Relaxed crystal structures

V6SiAs (Pm-3), relaxed in r2SCAN:
{"group": "Pm-3", "cell": {"a": 4.693}, "sites": [["V", "6f", 0.2445, 0, 0.5], ["Si", "1a", 0, 0, 0], ["As", "1b", 0.5, 0.5, 0.5]]}

V7Pd (I4/mmm), relaxed in r2SCAN:
{"group": "I4/mmm", "cell": {"a": 4.225, "c": 11.965}, "sites": [["V", "2a", 0, 0, 0], ["V", "4e", 0, 0, 0.2449], ["V", "8g", 0, 0.5, 0.1297], ["Pd", "2b", 0, 0, 0.5]]}

V7Pd (Im-3m), relaxed in r2SCAN:
{"group": "Im-3m", "cell": {"a": 5.975}, "sites": [["Pd", "2a", 0, 0, 0], ["V", "6b", 0, 0.5, 0.5], ["V", "8c", 0.25, 0.25, 0.25]]}

V3Si (Pm-3n), relaxed in PBEsol:
{"group": "Pm-3n", "cell": {"a": 4.649}, "sites": [["V", "6c", 0.25, 0, 0.5], ["Si", "2a", 0, 0, 0]]}

TiV6Mo5 (Cmmm), relaxed in r2SCAN:
{"group": "Cmmm", "cell": {"a": 4.329, "b": 13.03, "c": 6.132}, "sites": [["Ti", "2a", 0, 0, 0], ["V", "4l", 0, 0.5, 0.2561], ["V", "8n", 0, 0.1692, 0.2526], ["Mo", "2d", 0, 0, 0.5], ["Mo", "4i", 0, 0.3358, 0], ["Mo", "4j", 0, 0.3331, 0.5]]}

TiV6Mo5 (P3m1), relaxed in r2SCAN:
{"group": "P3m1", "cell": {"a": 4.318, "c": 10.799}, "sites": [["Ti", "1a", 0, 0, 0], ["Mo", "1b", "1/3", "2/3", 0.0862], ["V", "1c", "2/3", "1/3", 0.1633], ["V", "1a", 0, 0, 0.2547], ["Mo", "1b", "1/3", "2/3", 0.3332], ["Mo", "1c", "2/3", "1/3", 0.4165], ["V", "1a", 0, 0, 0.5007], ["V", "1b", "1/3", "2/3", 0.5827], ["Mo", "1c", "2/3", "1/3", 0.6648], ["Mo", "1a", 0, 0, 0.7465], ["V", "1b", "1/3", "2/3", 0.8358], ["V", "1c", "2/3", "1/3", 0.9104]]}
